Relaxed crystal structures

ScAsTe (Pnma), relaxed in r2SCAN:
{"group": "Pnma", "cell": {"a": 20.451, "b": 3.789, "c": 3.8}, "sites": [["Sc", "4c", 0.11, 0.25, 0.7407], ["As", "4c", 0.0011, 0.25, 0.2244], ["Te", "4c", 0.3298, 0.25, 0.7386]]}

ScAsTe (Pnma), relaxed in r2SCANh:
{"group": "Pnma", "cell": {"a": 7.238, "b": 3.919, "c": 9.476}, "sites": [["Sc", "4c", 0.2367, 0.25, 0.1597], ["As", "4c", 0.1006, 0.25, 0.4592], ["Te", "4c", 0.0792, 0.25, 0.8513]]}
